Relaxed surfaces of TaBi3O8 (P-1)

Miller indices refer to the conventional cell with roughly a = 6.7 Å, b = 5.1 Å, c = 5.6 Å, alpha = 90.0°, beta = 105.2°, gamma = 112.3°. A slab's termination, or an adsorbate's site, needn't be the most stable one. Unless it was free, the lattice is the bulk crystal's, which may come from another functional.

A (100) slab (6 Bi, 16 O and 2 Ta atoms), relaxed in r2SCAN:
24
Lattice="5.001 0 0 -0.0779 5.7361 0 0 0 26.8977" pbc="T T F"
Bi 4.011 4.806 8.189
O 3.134 2.856 8.486
O 2.178 5.529 8.851
O 4.803 0.659 9.793
O 0.158 3.88 9.782
Bi 3.734 2.4 10.39
Ta 1.351 5.385 10.562
O 2.581 4.048 11.224
O 2.236 1.241 11.29
O 4.573 2.163 12.297
O 0.433 5.06 12.327
Bi 1.115 3.164 13.361
Bi 3.962 0.199 13.537
O 0.504 1.2 14.6
O 4.566 4.04 14.571
O 2.84 2.122 15.608
O 2.418 5.052 15.674
Ta 3.648 3.715 16.336
Bi 1.343 0.963 16.507
O 0.274 2.705 17.104
O 4.841 5.219 17.116
O 2.821 3.57 18.046
O 1.943 0.507 18.412
Bi 0.988 4.294 18.708
